Relaxed structures from a DFT study of Ta at the coincidence interface of Mo(001) with TiN(001)

They can include metastable forms and reference structures, such as a clean host or a free molecule. Learned potentials proposed many of the starting structures, and made any amorphous part.

A periodic cell (127 Mo and 1 Ta atoms), relaxed in r2SCAN:
128
Lattice="12.6031 0 0 0 12.6031 0 0 0 12.6031" pbc="T T T"
Ta 0 0.001 0
Mo 3.154 0.001 0
Mo 6.301 0.001 0
Mo 9.448 0.001 -0.001
Mo -0.001 3.154 0
Mo 3.154 3.155 0
Mo 6.301 3.152 0
Mo 9.448 3.155 0
Mo 0 6.302 0
Mo 3.151 6.302 0
Mo 6.301 6.302 0
Mo 9.452 6.302 0
Mo 0 9.45 0
Mo 3.154 9.449 0
Mo 9.448 9.449 0
Mo 6.301 9.452 0
Mo 1.588 1.588 1.587
Mo 4.729 1.576 1.575
Mo 7.873 1.576 1.575
Mo 11.015 1.589 1.587
Mo 1.576 4.73 1.575
Mo 4.726 4.727 1.576
Mo 7.877 4.727 1.576
Mo 11.028 4.73 1.575
Mo 1.575 7.874 1.575
Mo 4.726 7.878 1.576
Mo 7.877 7.877 1.576
Mo 11.027 7.874 1.575
Mo 1.588 11.016 1.587
Mo 4.729 11.028 1.575
Mo 7.873 11.028 1.575
Mo 11.015 11.016 1.588
Mo 3.15 3.151 3.15
Mo 9.452 3.151 3.15
Mo 3.15 9.453 3.15
Mo 9.453 9.453 3.15
Mo 0 0.001 3.154
Mo 3.154 0 3.154
Mo 6.301 0.001 3.151
Mo 9.448 0.001 3.154
Mo 0 3.155 3.154
Mo 6.301 3.151 3.15
Mo 0 6.302 3.151
Mo 3.15 6.302 3.15
Mo 6.301 6.302 3.151
Mo 9.452 6.302 3.15
Mo 0 9.449 3.154
Mo 6.301 9.453 3.15
Mo 1.575 1.576 4.729
Mo 4.726 1.577 4.726
Mo 7.877 1.577 4.726
Mo 11.027 1.576 4.729
Mo 1.576 4.727 4.726
Mo 4.727 4.728 4.727
Mo 7.875 4.728 4.727
Mo 11.027 4.726 4.726
Mo 1.576 7.878 4.726
Mo 4.727 7.877 4.727
Mo 7.876 7.877 4.727
Mo 11.027 7.877 4.726
Mo 1.575 11.028 4.729
Mo 4.726 11.028 4.726
Mo 7.877 11.028 4.726
Mo 11.027 11.028 4.73
Mo 0 0.001 6.301
Mo 3.151 0.001 6.301
Mo 6.301 0 6.301
Mo 9.452 0.001 6.301
Mo 0 3.152 6.301
Mo 3.15 3.151 6.301
Mo 6.301 3.152 6.301
Mo 9.452 3.151 6.301
Mo 0 6.302 6.301
Mo 3.151 6.302 6.301
Mo 6.301 6.302 6.301
Mo 9.451 6.302 6.301
Mo 0 9.452 6.301
Mo 3.15 9.453 6.301
Mo 6.301 9.452 6.301
Mo 9.452 9.453 6.301
Mo 1.575 1.576 7.873
Mo 4.726 1.576 7.877
Mo 7.877 1.576 7.877
Mo 11.027 1.576 7.873
Mo 1.576 4.727 7.877
Mo 4.727 4.728 7.876
Mo 7.876 4.728 7.876
Mo 11.027 4.727 7.877
Mo 1.576 7.878 7.877
Mo 4.727 7.877 7.876
Mo 7.876 7.876 7.876
Mo 11.027 7.878 7.877
Mo 1.575 11.028 7.873
Mo 4.726 11.028 7.877
Mo 7.877 11.028 7.877
Mo 11.027 11.028 7.874
Mo 0 0.001 9.448
Mo 3.154 0.001 9.448
Mo 9.448 0.001 9.448
Mo 0 3.155 9.448
Mo 0 9.449 9.448
Mo 6.301 0.001 9.452
Mo 3.15 3.151 9.453
Mo 6.301 3.151 9.452
Mo 9.453 3.151 9.453
Mo -0.001 6.302 9.451
Mo 3.15 6.302 9.452
Mo 6.301 6.302 9.451
Mo 9.452 6.302 9.452
Mo 3.15 9.453 9.453
Mo 6.301 9.453 9.452
Mo 9.453 9.453 9.453
Mo 1.588 1.589 11.014
Mo 4.729 1.576 11.027
Mo 7.873 1.576 11.027
Mo 11.015 1.588 11.015
Mo 1.575 4.73 11.027
Mo 4.726 4.727 11.027
Mo 7.877 4.727 11.027
Mo 11.027 4.73 11.027
Mo 1.575 7.874 11.027
Mo 4.726 7.878 11.027
Mo 7.877 7.878 11.027
Mo 11.027 7.874 11.028
Mo 1.587 11.016 11.015
Mo 4.729 11.028 11.027
Mo 7.873 11.028 11.028
Mo 11.015 11.016 11.015

A periodic cell (128 Mo and 1 Ta atoms), relaxed in r2SCAN:
129
Lattice="12.6031 0 0 0 12.6031 0 0 0 12.6031" pbc="T T T"
Mo 9.402 0.025 0.023
Mo 12.531 0.045 0.035
Mo 3.101 3.218 0.036
Mo 6.264 3.196 0.033
Mo 9.415 3.172 0.027
Mo 12.555 3.194 0.022
Mo 3.12 6.347 0.024
Mo 12.576 6.334 0.029
Mo 6.262 9.49 0.046
Mo 12.555 9.485 0.033
Ta 3.018 0.128 0.118
Mo 6.273 0.085 0.078
Mo 6.252 6.309 0.056
Mo 9.449 6.301 0.065
Mo 3.062 9.477 0.078
Mo 9.44 9.495 0.056
Mo 1.498 1.648 1.631
Mo 4.697 1.649 1.64
Mo 7.845 1.607 1.604
Mo 10.978 1.606 1.6
Mo 7.841 4.748 1.607
Mo 11.003 4.746 1.595
Mo 1.539 4.771 1.6
Mo 4.685 4.771 1.605
Mo 1.538 7.905 1.605
Mo 4.689 7.915 1.608
Mo 7.843 7.906 1.644
Mo 10.999 7.907 1.607
Mo 1.497 11.053 1.642
Mo 7.834 11.059 1.607
Mo 10.979 11.064 1.605
Mo 4.683 11.065 1.668
Mo 3.099 0.046 3.196
Mo 6.265 0.038 3.19
Mo 9.408 0.027 3.176
Mo 12.545 0.031 3.185
Mo 3.115 3.203 3.186
Mo 6.261 3.182 3.176
Mo 9.412 3.163 3.168
Mo 12.567 3.181 3.171
Mo 3.118 6.341 3.177
Mo 6.26 6.328 3.17
Mo 9.432 6.316 3.159
Mo 12.586 6.335 3.169
Mo 3.108 9.483 3.191
Mo 6.26 9.488 3.18
Mo 9.42 9.487 3.168
Mo 12.566 9.487 3.175
Mo 7.841 1.6 4.749
Mo 10.99 1.595 4.75
Mo 7.844 4.728 4.724
Mo 11.034 4.713 4.718
Mo 4.692 7.915 4.75
Mo 7.84 7.909 4.698
Mo 11.02 7.902 4.722
Mo 4.683 11.066 4.731
Mo 7.834 11.056 4.75
Mo 10.99 11.064 4.75
Mo 1.528 1.617 4.759
Mo 4.686 1.619 4.752
Mo 1.55 4.757 4.75
Mo 4.682 4.758 4.75
Mo 1.544 7.907 4.75
Mo 1.528 11.062 4.753
Mo 9.575 6.174 6.194
Mo 9.411 0.027 6.328
Mo 12.554 0.035 6.326
Mo 3.075 0.07 6.292
Mo 6.27 0.06 6.307
Mo 9.428 3.144 6.316
Mo 3.109 3.195 6.328
Mo 6.263 3.171 6.322
Mo 12.575 3.173 6.33
Mo 0.002 6.321 6.317
Mo 3.117 6.338 6.329
Mo 6.231 6.273 6.273
Mo 3.085 9.477 6.306
Mo 6.252 9.493 6.334
Mo 9.472 9.513 6.274
Mo 12.576 9.486 6.322
Mo 8.153 7.588 7.444
Mo 4.561 11.187 7.701
Mo 1.533 1.612 7.906
Mo 4.677 1.633 7.893
Mo 7.843 1.608 7.898
Mo 10.989 1.599 7.905
Mo 4.681 4.743 7.897
Mo 7.854 4.707 7.885
Mo 11.02 4.726 7.91
Mo 1.546 4.759 7.905
Mo 1.537 7.904 7.898
Mo 4.676 7.906 7.896
Mo 11.042 7.893 7.884
Mo 1.511 11.072 7.894
Mo 7.839 11.074 7.896
Mo 11.004 11.067 7.896
Mo 7.094 8.665 9.127
Mo 9.402 0.026 9.479
Mo 12.551 0.037 9.478
Mo 3.089 0.058 9.489
Mo 6.266 0.126 9.474
Mo 3.11 3.197 9.479
Mo 6.262 3.178 9.48
Mo 9.415 3.175 9.478
Mo 12.566 3.183 9.482
Mo 6.258 6.221 9.489
Mo 3.122 6.344 9.48
Mo 9.422 6.325 9.475
Mo 12.574 6.332 9.479
Mo 3.018 9.481 9.472
Mo 9.531 9.491 9.49
Mo 12.571 9.486 9.481
Mo 5.578 10.163 9.701
Mo 1.499 1.647 11.038
Mo 10.989 4.76 11.048
Mo 7.841 1.615 11.061
Mo 10.974 1.607 11.053
Mo 4.677 1.661 11.066
Mo 7.85 4.734 11.066
Mo 1.539 4.774 11.053
Mo 4.682 4.763 11.061
Mo 1.531 7.908 11.062
Mo 4.703 7.918 11.055
Mo 11.015 7.899 11.067
Mo 7.83 11.049 11.054
Mo 1.485 11.073 11.067
Mo 10.986 11.068 11.063
Mo 7.941 7.808 11.29
Mo 4.491 11.262 11.374

A periodic cell (73 Mo, 36 N, 1 Ta and 36 Ti atoms), relaxed in r2SCAN with the first 26 atoms held:
146
Lattice="6.3013 6.3013 0 -6.3013 6.3013 0 -0.3913 -0.3913 23.6406" pbc="T T T"
Ti 0.128 2.231 19.224
N -2.032 6.373 19.151
Ti 2.118 4.221 19.257
N -4.114 4.291 19.339
Ti 0.077 6.375 19.267
Ti -2.03 8.482 19.267
Ti 2.101 8.51 19.252
Ti 0.106 10.506 19.252
Ti -2.035 4.213 19.351
N 0.045 4.298 19.352
N 4.235 4.281 19.358
N 2.178 6.338 19.358
Ti -4.191 6.37 19.351
Ti 4.269 6.372 19.354
N 0.043 8.448 19.354
N -4.107 8.45 19.352
N 0.029 0.049 19.465
N -2.054 2.132 19.465
Mo -3.588 4.816 21.495
Mo -0.289 4.812 21.5
Mo 2.977 5.08 21.509
Mo -3.592 8.115 21.5
Mo -0.277 8.128 21.508
Mo -0.518 1.585 21.584
Mo 3.044 7.966 21.555
Mo -0.438 11.449 21.555
Mo 0.069 2.172 0.989
Mo -3.087 5.318 0.975
Mo 0.056 5.322 0.969
Mo 3.195 5.298 0.977
Mo -3.08 8.459 0.971
Mo 0.049 8.454 0.969
Mo 3.191 8.469 0.992
Mo 0.065 11.596 0.992
Mo -1.519 3.744 2.519
Mo 1.635 3.737 2.511
Mo -4.661 6.884 2.519
Mo -1.517 6.887 2.505
Mo 1.625 6.884 2.522
Mo -1.519 10.029 2.522
Mo 1.631 10.035 2.531
Mo 4.781 6.884 2.566
Mo 0.059 2.162 4.113
Mo -3.093 5.312 4.129
Mo 0.057 5.32 4.122
Mo 3.207 5.309 4.13
Mo -3.086 8.462 4.123
Mo 0.057 8.461 4.13
Mo 3.2 8.463 4.131
Mo 0.058 11.604 4.131
Mo -1.523 3.743 5.657
Mo 1.641 3.744 5.654
Mo -4.664 6.88 5.656
Mo -1.519 6.885 5.691
Mo 1.636 6.885 5.694
Mo 4.775 6.878 5.672
Mo -1.519 10.041 5.695
Mo 1.634 10.038 5.697
Mo 0.059 2.162 7.2
Mo 0.056 8.461 7.244
Mo -3.09 5.313 7.281
Mo 3.209 5.31 7.278
Mo 0.059 5.354 7.276
Mo -3.051 8.463 7.274
Mo 3.169 8.463 7.275
Mo 0.06 11.574 7.276
Mo -1.421 3.645 8.708
Mo 1.543 3.645 8.706
Mo -4.758 6.982 8.706
Mo 4.877 6.98 8.711
Mo -1.597 6.808 8.879
Mo 1.717 6.802 8.876
Mo -1.601 10.12 8.878
Mo 1.72 10.122 8.874
Mo 0.066 8.469 9.989
Ta 0.058 2.159 10.582
Mo 0.062 5.656 10.622
Mo -2.759 8.465 10.613
Mo 2.874 8.461 10.612
Mo 0.059 11.279 10.611
Mo -2.166 4.381 10.996
Mo 2.28 4.385 10.999
Mo -4.024 6.237 10.998
Mo 4.139 6.24 11.005
Ti 0.06 8.462 12.567
N 0.059 6.347 12.82
N -2.057 8.462 12.817
N 2.174 8.46 12.834
N 0.057 10.577 12.835
N 0.055 2.157 12.904
Ti 0.057 0.11 12.988
Ti -1.993 2.16 12.988
Ti 2.107 2.163 12.991
Ti -4.205 4.198 13.005
Ti 0.06 4.208 12.991
N -2.048 4.267 13.024
N 2.165 4.268 13.033
N -4.137 6.356 13.024
Ti -1.981 6.423 12.994
Ti 2.101 6.422 13.006
N 4.254 6.357 13.037
Ti -1.981 10.503 13.004
Ti -2.042 4.257 15.048
Ti -4.147 6.361 15.048
N -2.044 6.36 15.041
Ti 0.061 6.388 15.046
Ti -2.015 8.465 15.047
N 0.06 8.464 15.029
N -2.054 2.16 15.094
Ti 0.058 2.162 15.112
N -4.141 4.263 15.07
N 0.057 4.275 15.082
Ti 2.156 4.258 15.066
N 4.26 4.265 15.071
N -6.243 6.35 15.095
N 2.162 6.363 15.071
Ti 4.263 6.364 15.067
N -4.129 8.46 15.082
Ti 2.132 8.464 15.073
Ti 0.059 10.536 15.072
Ti 0.041 0.058 17.25
Ti -2.045 2.144 17.25
N 0.057 2.16 17.191
N -2.044 4.25 17.208
Ti -4.126 4.279 17.181
Ti 0.038 4.282 17.2
N 2.159 4.262 17.186
Ti 4.261 4.287 17.2
N -4.155 6.361 17.208
Ti -2.049 6.356 17.185
N 0.065 6.365 17.181
Ti 2.183 6.364 17.199
N 4.263 6.367 17.227
Ti -4.124 8.443 17.2
N -2.04 8.47 17.181
Ti 0.046 8.45 17.201
N 2.159 8.463 17.184
N 0.059 10.563 17.184
Mo -1.912 6.493 22.944
Mo 1.242 3.345 22.986
Mo -1.909 3.368 23.024
Mo -5.038 6.496 23.023
Mo 1.222 6.498 22.986
Mo -1.906 9.628 22.987
Mo 1.233 9.637 22.998
Mo 4.384 6.487 23.172

A periodic cell (73 Mo, 36 N, 1 Ta and 36 Ti atoms), relaxed in r2SCAN with the first 26 atoms held:
146
Lattice="6.3013 6.3013 0 -6.3013 6.3013 0 -0.3913 -0.3913 23.6406" pbc="T T T"
Ti 0.128 2.231 19.224
N -2.032 6.373 19.151
Ti 2.118 4.221 19.257
N -4.114 4.291 19.339
Ti 0.077 6.375 19.267
Ti -2.03 8.482 19.267
Ti 2.101 8.51 19.252
Ti 0.106 10.506 19.252
Ti -2.035 4.213 19.351
N 0.045 4.298 19.352
N 4.235 4.281 19.358
N 2.178 6.338 19.358
Ti -4.191 6.37 19.351
Ti 4.269 6.372 19.354
N 0.043 8.448 19.354
N -4.107 8.45 19.352
N 0.029 0.049 19.465
N -2.054 2.132 19.465
Mo -3.588 4.816 21.495
Mo -0.289 4.812 21.5
Mo 2.977 5.08 21.509
Mo -3.592 8.115 21.5
Mo -0.277 8.128 21.508
Mo -0.518 1.585 21.584
Mo 3.044 7.966 21.555
Mo -0.438 11.449 21.555
Mo 0.067 2.18 0.987
Mo -3.088 5.327 0.973
Mo 0.054 5.33 0.967
Mo 3.194 5.306 0.976
Mo -3.083 8.468 0.97
Mo 0.048 8.463 0.969
Mo 3.19 8.478 0.991
Mo 0.064 11.605 0.991
Mo 1.632 3.749 2.511
Mo -1.521 3.756 2.519
Mo -4.664 6.897 2.521
Mo -1.52 6.899 2.501
Mo 1.623 6.897 2.518
Mo -1.522 10.042 2.52
Mo 1.63 10.048 2.529
Mo 4.78 6.897 2.568
Mo 0.056 2.178 4.11
Mo -3.096 5.327 4.126
Mo 0.054 5.335 4.118
Mo 3.204 5.325 4.126
Mo -3.089 8.477 4.122
Mo 0.054 8.477 4.127
Mo 3.198 8.478 4.13
Mo 0.055 11.62 4.13
Mo -1.527 3.763 5.657
Mo 1.638 3.764 5.655
Mo -4.666 6.897 5.66
Mo -1.523 6.904 5.676
Mo 1.633 6.903 5.678
Mo 4.771 6.895 5.678
Mo -1.523 10.06 5.689
Mo 1.632 10.058 5.691
Mo 0.056 2.184 7.184
Mo 0.053 8.485 7.232
Mo -3.095 5.331 7.278
Mo 3.208 5.328 7.275
Mo 0.055 5.371 7.271
Mo -3.06 8.484 7.276
Mo 3.171 8.483 7.275
Mo 0.056 11.6 7.278
Mo -1.403 3.641 8.734
Mo 1.518 3.642 8.733
Mo -4.79 7.032 8.734
Mo 4.905 7.032 8.741
Mo -1.616 6.834 8.835
Mo 1.731 6.83 8.831
Mo -1.613 10.151 8.863
Mo 1.727 10.154 8.859
Mo 0.064 8.511 9.979
Mo 0.056 2.195 10.543
Ta 0.06 5.712 10.648
Mo -2.707 8.459 10.646
Mo 0.057 11.28 10.608
Mo 2.811 8.454 10.651
Mo -2.204 4.356 11.008
Mo 2.317 4.358 11.01
Mo -4.012 6.239 10.993
Mo 4.121 6.242 11
Ti 0.06 8.459 12.553
N 0.057 6.346 12.823
N -2.052 8.456 12.831
N 2.166 8.454 12.849
N 0.055 10.576 12.842
N 0.054 2.153 12.895
Ti 0.056 0.114 12.979
Ti -1.988 2.155 12.988
Ti 2.1 2.157 12.991
Ti -4.211 4.203 13.012
Ti 0.059 4.189 12.997
N -2.051 4.254 13.031
N 2.165 4.255 13.04
N -4.143 6.355 13.021
Ti -1.994 6.409 13.002
Ti 2.111 6.408 13.016
N 4.257 6.356 13.033
Ti -1.977 10.507 13.01
N -2.047 6.356 15.043
Ti 0.06 6.384 15.036
Ti -2.014 8.463 15.046
N 0.059 8.46 15.034
N -2.055 2.156 15.094
Ti 0.058 2.159 15.127
N -4.142 4.262 15.073
Ti -2.042 4.25 15.052
N 0.056 4.269 15.085
Ti 2.155 4.251 15.071
N 4.259 4.263 15.073
N -6.244 6.348 15.091
Ti -4.151 6.359 15.051
N 2.163 6.359 15.073
Ti 4.265 6.362 15.07
N -4.13 8.456 15.081
Ti 2.129 8.462 15.072
Ti 0.058 10.534 15.078
Ti 0.041 0.056 17.248
Ti -2.047 2.142 17.247
N 0.056 2.158 17.194
N -2.045 4.248 17.209
Ti -4.127 4.276 17.181
Ti 0.038 4.281 17.201
N 2.159 4.261 17.187
Ti 4.261 4.285 17.199
N -4.155 6.359 17.209
Ti -2.048 6.355 17.186
N 0.065 6.363 17.182
Ti 2.182 6.363 17.199
N 4.262 6.364 17.229
Ti -4.123 8.441 17.198
Ti 0.046 8.447 17.203
N -2.04 8.468 17.181
N 2.158 8.461 17.184
N 0.059 10.561 17.186
Mo -1.914 6.498 22.943
Mo 1.241 3.349 22.986
Mo -1.91 3.372 23.023
Mo -5.039 6.501 23.023
Mo 1.221 6.503 22.984
Mo -1.908 9.633 22.986
Mo 1.231 9.642 22.996
Mo 4.383 6.492 23.173

A periodic cell (73 Mo, 36 N, 1 Ta and 36 Ti atoms), relaxed in r2SCAN with the first 26 atoms held:
146
Lattice="6.3013 6.3013 0 -6.3013 6.3013 0 -0.3913 -0.3913 23.6406" pbc="T T T"
Ti 0.128 2.231 19.224
N -2.032 6.373 19.151
Ti 2.118 4.221 19.257
N -4.114 4.291 19.339
Ti 0.077 6.375 19.267
Ti -2.03 8.482 19.267
Ti 2.101 8.51 19.252
Ti 0.106 10.506 19.252
Ti -2.035 4.213 19.351
N 0.045 4.298 19.352
N 4.235 4.281 19.358
N 2.178 6.338 19.358
Ti -4.191 6.37 19.351
Ti 4.269 6.372 19.354
N 0.043 8.448 19.354
N -4.107 8.45 19.352
N 0.029 0.049 19.465
N -2.054 2.132 19.465
Mo -3.588 4.816 21.495
Mo -0.289 4.812 21.5
Mo 2.977 5.08 21.509
Mo -3.592 8.115 21.5
Mo -0.277 8.128 21.508
Mo -0.518 1.585 21.584
Mo 3.044 7.966 21.555
Mo -0.438 11.449 21.555
Mo 0.061 2.171 0.987
Mo -3.094 5.318 0.973
Mo 0.048 5.321 0.967
Mo 3.188 5.297 0.975
Mo -3.089 8.459 0.97
Mo 0.041 8.453 0.968
Mo 3.184 8.469 0.99
Mo 0.058 11.596 0.99
Mo -1.53 3.744 2.519
Mo 1.623 3.737 2.512
Mo -4.672 6.885 2.521
Mo -1.529 6.886 2.502
Mo 1.614 6.884 2.517
Mo -1.531 10.029 2.52
Mo 1.621 10.035 2.526
Mo 4.771 6.884 2.567
Mo 0.045 2.162 4.109
Mo -3.107 5.311 4.126
Mo 0.043 5.318 4.12
Mo 3.192 5.308 4.126
Mo -3.1 8.461 4.122
Mo 0.042 8.461 4.126
Mo 3.185 8.462 4.127
Mo 0.044 11.604 4.129
Mo -1.542 3.743 5.657
Mo 1.625 3.744 5.659
Mo -4.679 6.879 5.66
Mo -1.538 6.884 5.684
Mo 1.619 6.884 5.677
Mo 4.756 6.877 5.673
Mo -1.538 10.041 5.688
Mo 1.617 10.037 5.68
Mo 0.038 2.161 7.184
Mo 0.033 8.46 7.233
Mo -3.107 5.314 7.277
Mo 0.039 5.347 7.276
Mo 3.192 5.306 7.275
Mo -3.077 8.462 7.277
Mo 3.153 8.461 7.269
Mo 0.039 11.578 7.276
Mo -1.418 3.623 8.734
Mo 1.492 3.615 8.736
Mo -4.809 7.01 8.735
Mo 4.883 7.001 8.738
Mo 1.693 6.785 8.829
Mo 1.695 10.138 8.829
Mo -1.629 6.796 8.863
Mo -1.631 10.129 8.862
Mo 0.022 8.466 9.979
Mo 0.019 2.156 10.543
Mo -2.761 8.465 10.606
Ta 2.813 8.462 10.643
Mo 0.068 11.219 10.648
Mo 0.071 5.717 10.661
Mo -2.135 4.418 11.008
Mo 2.28 4.402 10.994
Mo -4.023 6.221 10.992
Mo 4.166 6.203 11.016
Ti 0.068 8.464 12.55
N 0.067 6.355 12.836
N -2.053 8.463 12.821
N 2.178 8.461 12.837
N 0.064 10.571 12.85
N 0.061 2.157 12.894
Ti 0.065 0.115 12.987
Ti -1.971 2.16 12.995
Ti 2.105 2.163 12.983
Ti -4.188 4.211 13.015
Ti 0.068 4.203 12.991
N -2.034 4.268 13.031
N 2.168 4.264 13.029
N -4.135 6.36 13.02
Ti -1.984 6.429 13
Ti 2.118 6.411 13.016
N 4.268 6.356 13.044
Ti -1.983 10.498 13.01
N -2.041 6.361 15.044
Ti 0.064 6.391 15.045
N 0.064 8.464 15.033
N -2.047 2.161 15.097
Ti 0.062 2.162 15.127
N -4.136 4.265 15.072
Ti -2.033 4.257 15.053
N 0.062 4.275 15.082
Ti 2.159 4.255 15.07
N 4.263 4.265 15.073
N -6.238 6.35 15.095
Ti -4.144 6.365 15.051
N 2.167 6.362 15.073
Ti 4.271 6.364 15.072
N -4.126 8.46 15.077
Ti -2.012 8.466 15.052
Ti 2.137 8.465 15.061
Ti 0.062 10.534 15.072
Ti 0.044 0.057 17.248
Ti -2.044 2.144 17.249
N 0.059 2.16 17.194
Ti -4.124 4.278 17.182
N -2.042 4.25 17.209
Ti 0.041 4.283 17.198
N 2.162 4.263 17.187
Ti 4.264 4.287 17.199
N -4.152 6.361 17.209
Ti -2.046 6.357 17.185
N 0.068 6.366 17.182
Ti 2.185 6.365 17.2
N 4.264 6.366 17.228
Ti -4.122 8.443 17.198
N -2.037 8.471 17.183
Ti 0.05 8.45 17.203
N 2.161 8.464 17.184
N 0.062 10.563 17.184
Mo -1.917 6.493 22.943
Mo 1.237 3.344 22.987
Mo -1.914 3.368 23.023
Mo -5.042 6.496 23.024
Mo 1.218 6.497 22.983
Mo -1.911 9.628 22.985
Mo 1.228 9.637 22.995
Mo 4.38 6.487 23.172

A periodic cell (73 Mo, 36 N, 1 Ta and 36 Ti atoms), relaxed in r2SCAN with the first 26 atoms held:
146
Lattice="6.3013 6.3013 0 -6.3013 6.3013 0 -0.3913 -0.3913 23.6406" pbc="T T T"
Ti 0.128 2.231 19.224
N -2.032 6.373 19.151
Ti 2.118 4.221 19.257
N -4.114 4.291 19.339
Ti 0.077 6.375 19.267
Ti -2.03 8.482 19.267
Ti 2.101 8.51 19.252
Ti 0.106 10.506 19.252
Ti -2.035 4.213 19.351
N 0.045 4.298 19.352
N 4.235 4.281 19.358
N 2.178 6.338 19.358
Ti -4.191 6.37 19.351
Ti 4.269 6.372 19.354
N 0.043 8.448 19.354
N -4.107 8.45 19.352
N 0.029 0.049 19.465
N -2.054 2.132 19.465
Mo -3.588 4.816 21.495
Mo -0.289 4.812 21.5
Mo 2.977 5.08 21.509
Mo -3.592 8.115 21.5
Mo -0.277 8.128 21.508
Mo -0.518 1.585 21.584
Mo 3.044 7.966 21.555
Mo -0.438 11.449 21.555
Mo 0.067 2.17 0.987
Mo -3.088 5.318 0.972
Mo 0.055 5.32 0.967
Mo 3.194 5.296 0.976
Mo -3.082 8.458 0.969
Mo 0.048 8.452 0.968
Mo 3.191 8.468 0.992
Mo 0.064 11.595 0.991
Mo -1.521 3.743 2.521
Mo 1.633 3.735 2.515
Mo -4.663 6.883 2.521
Mo -1.519 6.884 2.504
Mo 1.623 6.883 2.523
Mo -1.521 10.027 2.522
Mo 1.63 10.033 2.531
Mo 4.779 6.882 2.57
Mo 0.057 2.161 4.112
Mo -3.095 5.31 4.117
Mo 0.054 5.319 4.116
Mo 3.204 5.306 4.13
Mo -3.086 8.459 4.117
Mo 0.054 8.458 4.126
Mo 3.196 8.459 4.132
Mo 0.055 11.6 4.132
Mo -1.526 3.737 5.659
Mo 1.64 3.744 5.665
Mo -4.67 6.876 5.658
Mo -1.522 6.883 5.69
Mo 1.636 6.881 5.692
Mo 4.768 6.871 5.681
Mo -1.523 10.041 5.692
Mo 1.629 10.033 5.692
Mo 0.054 2.157 7.183
Mo -3.108 5.295 7.247
Mo 0.058 8.463 7.237
Mo 0.065 5.333 7.262
Mo 3.208 5.308 7.286
Mo -3.071 8.469 7.261
Mo 3.169 8.457 7.279
Mo 0.054 11.574 7.281
Mo -1.389 3.61 8.738
Mo 1.511 3.614 8.741
Mo -4.793 7.014 8.736
Mo 4.906 7.009 8.739
Ta -1.631 6.774 8.9
Mo 1.713 6.795 8.868
Mo -1.607 10.116 8.869
Mo 1.737 10.139 8.865
Mo 0.092 8.493 10.003
Mo 0.056 2.155 10.55
Mo 2.851 8.46 10.622
Mo 0.059 11.254 10.621
Mo 0.088 5.669 10.659
Mo -2.745 8.491 10.652
Mo -2.168 4.38 11
Mo 2.292 4.397 11.003
Mo -4.024 6.235 11
Mo 4.135 6.236 11.005
Ti 0.055 8.459 12.57
N 0.061 6.349 12.833
N -2.055 8.464 12.829
N 2.173 8.461 12.844
N 0.057 10.575 12.845
N 0.056 2.158 12.898
Ti 0.058 0.116 12.983
Ti -1.987 2.161 12.984
Ti 2.101 2.165 12.994
Ti -4.203 4.2 13.008
Ti 0.062 4.202 12.994
N -2.044 4.263 13.022
N 2.165 4.267 13.033
N -4.141 6.36 13.023
Ti -1.984 6.419 12.994
Ti 2.108 6.425 13.013
N 4.259 6.361 13.034
Ti -1.979 10.511 13.012
N -2.044 6.361 15.04
Ti 0.062 6.389 15.046
Ti -2.014 8.467 15.046
N 0.061 8.465 15.031
N -2.053 2.161 15.092
Ti 0.059 2.162 15.127
N -4.139 4.265 15.071
Ti -2.039 4.255 15.05
N 0.058 4.275 15.081
Ti 2.154 4.257 15.072
N 4.261 4.267 15.073
N -6.242 6.352 15.093
Ti -4.148 6.364 15.05
N 2.164 6.364 15.074
Ti 4.266 6.367 15.07
N -4.129 8.461 15.081
Ti 2.133 8.466 15.075
Ti 0.061 10.537 15.074
Ti 0.042 0.057 17.248
Ti -2.046 2.144 17.248
N 0.057 2.161 17.194
Ti -4.125 4.28 17.18
N -2.044 4.25 17.209
Ti 0.038 4.284 17.198
N 2.16 4.263 17.188
Ti 4.261 4.288 17.199
N -4.154 6.361 17.21
Ti -2.048 6.357 17.185
N 0.066 6.366 17.182
Ti 2.183 6.364 17.198
N 4.263 6.367 17.229
Ti -4.122 8.442 17.197
N -2.039 8.471 17.181
Ti 0.046 8.451 17.203
N 2.16 8.464 17.185
N 0.06 10.563 17.185
Mo -1.913 6.493 22.946
Mo 1.241 3.344 22.988
Mo -1.91 3.367 23.025
Mo -5.038 6.496 23.024
Mo 1.222 6.497 22.987
Mo -1.907 9.628 22.987
Mo 1.232 9.636 22.998
Mo 4.383 6.487 23.174
